Relaxed crystal structures

Hf2ZrAu (P42/mmc), relaxed in r2SCAN:
{"group": "P4_2/mmc", "cell": {"a": 5.495, "c": 5.403}, "sites": [["Hf", "4j", 0.2485, 0, 0], ["Zr", "2f", 0.5, 0.5, 0.25], ["Au", "2c", 0, 0.5, 0]]}

HfZr2TiAl3 (P-6m2), relaxed in r2SCAN:
{"group": "P-6m2", "cell": {"a": 5.342, "c": 5.307}, "sites": [["Al", "3j", 0.5006, 0.4994, 0], ["Zr", "2g", 0, 0, 0.2635], ["Hf", "1d", "1/3", "2/3", 0.5], ["Ti", "1f", "2/3", "1/3", 0.5]]}

Hf2Zr2Zn3 (P6/mmm), relaxed in r2SCAN:
{"group": "P6/mmm", "cell": {"a": 5.294, "c": 5.345}, "sites": [["Zn", "3f", 0.5, 0, 0], ["Zr", "2e", 0, 0, 0.2587], ["Hf", "2d", "1/3", "2/3", 0.5]]}

Hf2Zr2Al2Si (Cmmm), relaxed in r2SCAN:
{"group": "Cmmm", "cell": {"a": 5.335, "b": 9.255, "c": 5.303}, "sites": [["Si", "2b", 0.5, 0, 0], ["Al", "4e", 0.25, 0.25, 0], ["Zr", "4k", 0, 0, 0.2629], ["Hf", "4j", 0, 0.3328, 0.5]]}

HfZr2NbAl3 (P-6m2), relaxed in r2SCAN:
{"group": "P-6m2", "cell": {"a": 5.354, "c": 5.273}, "sites": [["Al", "3j", 0.5018, 0.4982, 0], ["Zr", "2g", 0, 0, 0.2634], ["Hf", "1d", "1/3", "2/3", 0.5], ["Nb", "1f", "2/3", "1/3", 0.5]]}

Hf2Zr2Ga3 (P6/mmm), relaxed in r2SCAN:
{"group": "P6/mmm", "cell": {"a": 5.351, "c": 5.292}, "sites": [["Ga", "3f", 0.5, 0, 0], ["Zr", "2e", 0, 0, 0.2604], ["Hf", "2d", "1/3", "2/3", 0.5]]}

HfZr2MoAl3 (P-6m2), relaxed in r2SCAN:
{"group": "P-6m2", "cell": {"a": 5.311, "c": 5.192}, "sites": [["Al", "3j", 0.5026, 0.4974, 0], ["Zr", "2g", 0, 0, 0.2637], ["Hf", "1d", "1/3", "2/3", 0.5], ["Mo", "1f", "2/3", "1/3", 0.5]]}

HfZr2TaAl3 (P-6m2), relaxed in r2SCAN:
{"group": "P-6m2", "cell": {"a": 5.337, "c": 5.27}, "sites": [["Al", "3j", 0.5018, 0.4982, 0], ["Zr", "2g", 0, 0, 0.2642], ["Hf", "1d", "1/3", "2/3", 0.5], ["Ta", "1f", "2/3", "1/3", 0.5]]}

HfZr2VAl3 (P-6m2), relaxed in r2SCAN:
{"group": "P-6m2", "cell": {"a": 5.319, "c": 5.261}, "sites": [["Al", "3j", 0.5007, 0.4993, 0], ["Zr", "2g", 0, 0, 0.2617], ["Hf", "1d", "1/3", "2/3", 0.5], ["V", "1f", "2/3", "1/3", 0.5]]}

HfZr2VAl3 (P-6m2), no spin, relaxed in r2SCAN:
{"group": "P-6m2", "cell": {"a": 5.3, "c": 5.223}, "sites": [["Al", "3j", 0.5017, 0.4983, 0], ["Zr", "2g", 0, 0, 0.2638], ["Hf", "1d", "1/3", "2/3", 0.5], ["V", "1f", "2/3", "1/3", 0.5]]}
